Relaxed structures: Cmcm ZrSi2(010) on I4/mmm In(001)

4 cells of ZrSi2(010) on 5 of In(001), with [100] along [120]; the film is strained by +0.9% and +0.4% in the plane and −0.3% along its normal. The learned potential PET-MAD placed the film on the substrate, for up to three pairs of terminations. DFT then relaxed up to 6 Å on each side of the interface, with the rest of the substrate held and the rest of the film rigid, and the same atoms of each slab alone.

The interface (25 In, 32 Si and 16 Zr atoms), relaxed in r2SCAN+rVV10:
73
Lattice="3.307 6.614 0 -6.614 3.307 0 0 0 38.4" pbc="T T F"
In -6.613 3.306 7.054
In -3.306 3.306 7.054
In 0.001 3.306 7.054
In -3.306 6.613 7.054
In 0.001 6.613 7.054
In -1.652 1.648 9.411
In -4.959 4.955 9.411
In -1.652 4.955 9.411
In 1.655 4.955 9.411
In -1.652 8.262 9.411
In 0 0 11.768
In -3.307 3.307 11.768
In 0 3.307 11.768
In -3.307 6.614 11.768
In 0 6.614 11.768
In -1.656 4.985 14.109
In -1.681 8.357 14.188
In -1.572 1.6 14.254
In -5.031 4.921 14.265
In 1.742 5.041 14.284
In -2.894 3.149 16.491
In 0.147 3.826 16.518
In -3.518 6.195 16.511
In -0.499 6.865 16.502
In -0.034 0.04 16.923
Zr -0.883 2.5 18.963
Zr -4.21 4.184 18.957
Zr 0.816 5.847 18.964
Zr -2.514 7.53 18.964
Si 1.609 3.361 19.449
Si -3.352 1.709 19.531
Si -1.698 5.016 19.544
Si -0.045 0.057 19.635
Si -0.023 4.178 21.077
Si -3.374 5.854 21.077
Si -1.712 0.888 21.154
Si -4.991 2.533 21.153
Zr -2.52 3.37 21.949
Zr -0.877 6.664 21.948
Zr 0.781 1.706 21.957
Zr 2.437 5.02 21.956
Si -0.044 0.056 24.089
Si -3.351 1.71 24.089
Si -0.872 2.536 24.087
Si 1.61 3.363 24.089
Si -4.179 4.19 24.087
Si -1.697 5.017 24.089
Si 0.782 5.843 24.087
Si -2.525 7.497 24.087
Zr -1.7 0.882 26.222
Zr -5.007 2.535 26.222
Zr -0.047 4.189 26.222
Zr -3.354 5.843 26.222
Si 0.781 1.709 27.014
Si -2.526 3.362 27.014
Si 2.434 5.016 27.014
Si -0.873 6.669 27.014
Si -0.873 2.535 28.567
Si -4.18 4.189 28.567
Si 0.78 5.842 28.567
Si -2.527 7.496 28.567
Zr -0.046 0.054 29.301
Zr -3.353 1.708 29.301
Zr 1.607 3.361 29.301
Zr -1.7 5.015 29.301
Si -1.7 0.887 31.463
Si 0.789 1.705 31.465
Si -5.007 2.541 31.463
Si -2.518 3.358 31.465
Si -0.047 4.194 31.463
Si 2.443 5.012 31.465
Si -3.354 5.848 31.463
Si -0.864 6.665 31.465

The strained slab of Cmcm ZrSi2(010) alone (32 Si and 16 Zr atoms), relaxed in r2SCAN+rVV10:
48
Lattice="3.307 6.614 0 -6.614 3.307 0 0 0 25.6" pbc="T T F"
Zr -0.87 2.548 6.56
Zr -4.177 4.202 6.56
Zr 0.783 5.855 6.559
Zr -2.523 7.508 6.56
Si -0.043 0.068 6.984
Si -3.35 1.722 6.974
Si 1.61 3.375 6.973
Si -1.697 5.028 6.988
Si -1.698 0.895 8.621
Si -5.003 2.548 8.621
Si -0.042 4.201 8.621
Si -3.352 5.856 8.621
Zr 0.783 1.721 9.494
Zr -2.524 3.375 9.494
Zr 2.437 5.028 9.495
Zr -0.87 6.682 9.494
Si -0.043 0.068 11.629
Si -3.35 1.721 11.629
Si -0.871 2.548 11.626
Si 1.61 3.375 11.629
Si -4.178 4.201 11.626
Si -1.697 5.028 11.629
Si 0.783 5.855 11.626
Si -2.524 7.508 11.626
Zr -1.7 0.893 13.761
Zr -5.006 2.547 13.761
Zr -0.046 4.2 13.761
Zr -3.353 5.854 13.761
Si 0.781 1.72 14.553
Si -2.526 3.373 14.553
Si 2.435 5.027 14.553
Si -0.872 6.68 14.553
Si -0.872 2.547 16.106
Si -4.179 4.2 16.106
Si 0.781 5.854 16.106
Si -2.526 7.507 16.106
Zr -0.046 0.066 16.84
Zr -3.353 1.719 16.84
Zr 1.608 3.373 16.84
Zr -1.699 5.026 16.84
Si -1.7 0.899 19.002
Si 0.79 1.716 19.004
Si -5.007 2.552 19.002
Si -2.517 3.37 19.004
Si -0.046 4.206 19.002
Si 2.443 5.023 19.004
Si -3.353 5.859 19.002
Si -0.864 6.677 19.004

The interface (25 In, 32 Si and 16 Zr atoms), relaxed in r2SCAN+rVV10:
73
Lattice="3.307 6.614 0 -6.614 3.307 0 0 0 38.4" pbc="T T F"
In -6.613 3.306 6.975
In -3.306 3.306 6.975
In 0.001 3.306 6.975
In -3.306 6.613 6.975
In 0.001 6.613 6.975
In -1.652 1.648 9.333
In -4.959 4.955 9.333
In -1.652 4.955 9.333
In 1.655 4.955 9.333
In -1.652 8.262 9.333
In 0 0 11.69
In -3.307 3.307 11.69
In 0 3.307 11.69
In -3.307 6.614 11.69
In 0 6.614 11.69
In -1.664 1.703 14.173
In -4.851 4.947 14.193
In 1.59 4.891 14.203
In -1.633 5.139 14.198
In -1.796 8.348 14.205
In -3.371 6.687 16.558
In 0.251 0.745 16.686
In -3.65 2.738 16.684
In -0.702 3.689 16.698
In 0.608 6.392 16.685
Si 0.828 2.588 18.659
Si -2.55 4.27 18.66
Si 2.453 5.829 18.663
Si -0.921 7.506 18.654
Zr -1.701 1.741 19.538
Zr -5.009 3.393 19.456
Zr -0.047 5.05 19.457
Zr -3.353 6.701 19.517
Si -0.05 0.917 21.61
Si -3.351 2.563 21.61
Si -0.877 3.389 21.605
Si 1.6 4.229 21.618
Si -4.188 5.042 21.613
Si -1.693 5.867 21.619
Si 0.783 6.707 21.605
Si -2.519 8.36 21.613
Zr 0.78 2.567 23.775
Zr -2.527 4.221 23.775
Zr 2.434 5.874 23.775
Zr -0.873 7.528 23.775
Si -1.7 1.74 24.567
Si -5.007 3.394 24.567
Si -0.046 5.047 24.567
Si -3.353 6.701 24.567
Si -0.045 0.916 26.103
Si -3.352 2.569 26.103
Si 1.608 4.223 26.103
Si -1.699 5.876 26.103
Zr -0.873 3.396 26.894
Zr -4.18 5.049 26.894
Zr 0.781 6.703 26.894
Zr -2.526 8.356 26.894
Si -1.7 1.744 29.041
Si 0.783 2.571 29.039
Si -5.007 3.397 29.041
Si -2.524 4.224 29.039
Si -0.046 5.051 29.041
Si 2.437 5.878 29.039
Si -3.353 6.704 29.041
Si -0.87 7.531 29.039
Zr -0.049 0.914 31.152
Zr -3.356 2.567 31.152
Zr 1.605 4.221 31.152
Zr -1.702 5.874 31.152
Si -0.877 3.393 31.711
Si -4.184 5.047 31.711
Si 0.777 6.7 31.711
Si -2.53 8.354 31.711

The strained slab of Cmcm ZrSi2(010) alone (32 Si and 16 Zr atoms), relaxed in r2SCAN+rVV10:
48
Lattice="3.307 6.614 0 -6.614 3.307 0 0 0 25.92" pbc="T T F"
Si 0.768 2.587 6.671
Si -2.538 4.24 6.667
Si 2.422 5.894 6.664
Si -0.885 7.547 6.67
Zr -1.712 1.76 7.14
Zr -5.019 3.413 7.14
Zr -0.058 5.067 7.14
Zr -3.365 6.72 7.14
Si -0.058 0.934 9.266
Si -3.365 2.587 9.266
Si -0.885 3.414 9.259
Si 1.595 4.24 9.266
Si -4.192 5.067 9.259
Si -1.711 5.894 9.266
Si 0.769 6.721 9.259
Si -2.538 8.374 9.259
Zr 0.769 2.587 11.411
Zr -2.538 4.24 11.411
Zr 2.422 5.894 11.411
Zr -0.885 7.547 11.411
Si -1.711 1.76 12.203
Si -5.018 3.413 12.203
Si -0.058 5.067 12.203
Si -3.365 6.72 12.203
Si -0.057 0.935 13.739
Si -3.364 2.588 13.739
Si 1.597 4.242 13.739
Si -1.71 5.895 13.739
Zr -0.884 3.415 14.53
Zr -4.191 5.069 14.53
Zr 0.769 6.722 14.53
Zr -2.538 8.376 14.53
Si -1.711 1.763 16.677
Si 0.772 2.59 16.675
Si -5.018 3.417 16.677
Si -2.535 4.243 16.675
Si -0.058 5.07 16.677
Si 2.425 5.897 16.675
Si -3.365 6.724 16.677
Si -0.882 7.55 16.675
Zr -0.06 0.933 18.788
Zr -3.368 2.587 18.788
Zr 1.593 4.24 18.788
Zr -1.714 5.894 18.788
Si -0.888 3.413 19.347
Si -4.195 5.066 19.347
Si 0.765 6.72 19.347
Si -2.542 8.373 19.347

The interface (25 In, 32 Si and 16 Zr atoms), relaxed in r2SCAN+rVV10:
73
Lattice="3.307 6.614 0 -6.614 3.307 0 0 0 38.4" pbc="T T F"
In -6.613 3.306 7.133
In -3.306 3.306 7.133
In 0.001 3.306 7.133
In -3.306 6.613 7.133
In 0.001 6.613 7.133
In -1.652 1.648 9.49
In -4.959 4.955 9.49
In -1.652 4.955 9.49
In 1.655 4.955 9.49
In -1.652 8.262 9.49
In 0 0 11.847
In -3.307 3.307 11.847
In 0 3.307 11.847
In -3.307 6.614 11.847
In 0 6.614 11.847
In -1.719 1.7 14.337
In -5.048 5.138 14.427
In 1.804 5.055 14.454
In -1.617 8.09 14.761
In -1.883 4.936 14.884
In 0.078 0.162 16.823
In 0.042 3.295 16.905
In 0.267 6.467 16.913
In -3.403 3.17 17.023
In -3.248 6.488 17.491
Si 0.109 0.546 19.571
Si -3.27 2.231 19.631
Si -0.786 3.104 19.561
Si 0.813 6.324 19.602
Si 1.665 3.897 19.711
Si -4.102 4.711 19.691
Si -1.593 5.524 19.741
Si -2.4 8.048 19.694
Zr 0.853 2.245 21.845
Zr 2.514 5.54 21.843
Zr -2.458 3.891 21.858
Zr -0.794 7.182 21.866
Si -1.621 1.408 22.635
Si -4.934 3.062 22.633
Si 0.031 4.711 22.625
Si -3.281 6.369 22.629
Si 0.03 0.581 24.162
Si -3.277 2.234 24.162
Si 1.683 3.888 24.162
Si -1.623 5.541 24.162
Zr -0.797 3.061 24.953
Zr -4.104 4.715 24.953
Zr 0.856 6.368 24.953
Zr -2.451 8.022 24.953
Si -1.622 1.407 27.086
Si 0.857 2.234 27.084
Si -4.929 3.061 27.086
Si -2.45 3.887 27.084
Si 0.031 4.714 27.086
Si 2.511 5.541 27.084
Si -3.276 6.368 27.086
Si -0.796 7.194 27.084
Zr 0.027 0.579 29.192
Zr -3.28 2.232 29.192
Zr 1.681 3.886 29.192
Zr -1.626 5.539 29.192
Si -0.798 3.059 30.089
Si -4.105 4.712 30.089
Si 0.855 6.366 30.089
Si -2.452 8.019 30.089
Si 0.852 2.232 31.776
Si -2.455 3.886 31.776
Si 2.506 5.539 31.776
Si -0.801 7.193 31.776
Zr -1.627 1.407 32.106
Zr -4.934 3.06 32.106
Zr 0.026 4.714 32.106
Zr -3.281 6.367 32.106

The strained slab of Cmcm ZrSi2(010) alone (32 Si and 16 Zr atoms), relaxed in r2SCAN+rVV10:
48
Lattice="3.307 6.614 0 -6.614 3.307 0 0 0 25.6" pbc="T T F"
Si -0.033 0.44 6.574
Si -3.199 2.373 6.573
Si -0.922 3.126 6.586
Si 1.761 4.026 6.573
Si -3.965 4.647 6.585
Si -1.687 5.4 6.574
Si 0.996 6.3 6.585
Si -2.575 8.087 6.586
Zr 0.864 2.233 8.665
Zr -0.789 7.194 8.665
Zr -2.443 3.887 8.878
Zr 2.518 5.54 8.878
Si -1.616 1.406 9.496
Si -4.923 3.06 9.495
Si 0.037 4.713 9.495
Si -3.269 6.367 9.496
Si 0.038 0.58 11.055
Si -3.27 2.233 11.055
Si 1.691 3.887 11.055
Si -1.616 5.54 11.055
Zr -0.79 3.06 11.846
Zr -4.097 4.714 11.846
Zr 0.864 6.367 11.846
Zr -2.443 8.02 11.846
Si -1.615 1.406 13.979
Si 0.865 2.232 13.976
Si -4.922 3.059 13.979
Si -2.442 3.886 13.976
Si 0.039 4.713 13.979
Si 2.518 5.539 13.976
Si -3.268 6.366 13.979
Si -0.789 7.193 13.976
Zr 0.035 0.577 16.085
Zr -3.272 2.231 16.085
Zr 1.688 3.884 16.085
Zr -1.619 5.538 16.085
Si -0.791 3.058 16.982
Si -4.098 4.711 16.982
Si 0.863 6.365 16.982
Si -2.444 8.018 16.982
Si 0.86 2.231 18.669
Si -2.447 3.884 18.669
Si 2.513 5.538 18.669
Si -0.794 7.191 18.669
Zr -1.62 1.405 18.999
Zr -4.927 3.059 18.999
Zr 0.034 4.712 18.999
Zr -3.273 6.366 18.999
